Relaxed crystal structures

CdPt3O6 (Cmmm), relaxed in r2SCAN+rVV10:
{"group": "Cmmm", "cell": {"a": 7.205, "b": 10.17, "c": 3.174}, "sites": [["Cd", "2a", 0, 0, 0], ["Pt", "2b", 0.5, 0, 0], ["Pt", "4f", 0.25, 0.25, 0.5], ["O", "4j", 0, 0.1625, 0.5], ["O", "8p", 0.2066, 0.3708, 0]]}

La2CdPtO6 (P21/c), relaxed in r2SCAN+rVV10:
{"group": "P2_1/n", "cell": {"a": 5.624, "b": 5.968, "c": 8.074, "beta": 90.2}, "sites": [["La", "4e", 0.9813, 0.0637, 0.249], ["Cd", "2c", 0, 0.5, 0], ["Pt", "2b", 0.5, 0, 0], ["O", "4e", 0.1108, 0.4574, 0.2644], ["O", "4e", 0.6752, 0.2863, 0.0618], ["O", "4e", 0.205, 0.1834, 0.9484]]}

CdPt(BO3)2 (R-3), relaxed in r2SCAN+rVV10:
{"group": "R-3", "cell": {"a": 4.773, "c": 15.493}, "sites": [["Cd", "3a", 0, 0, 0], ["Pt", "3b", 0, 0, 0.5], ["B", "6c", 0, 0, 0.238], ["O", "18f", 0.2751, 0.9762, 0.2418]]}
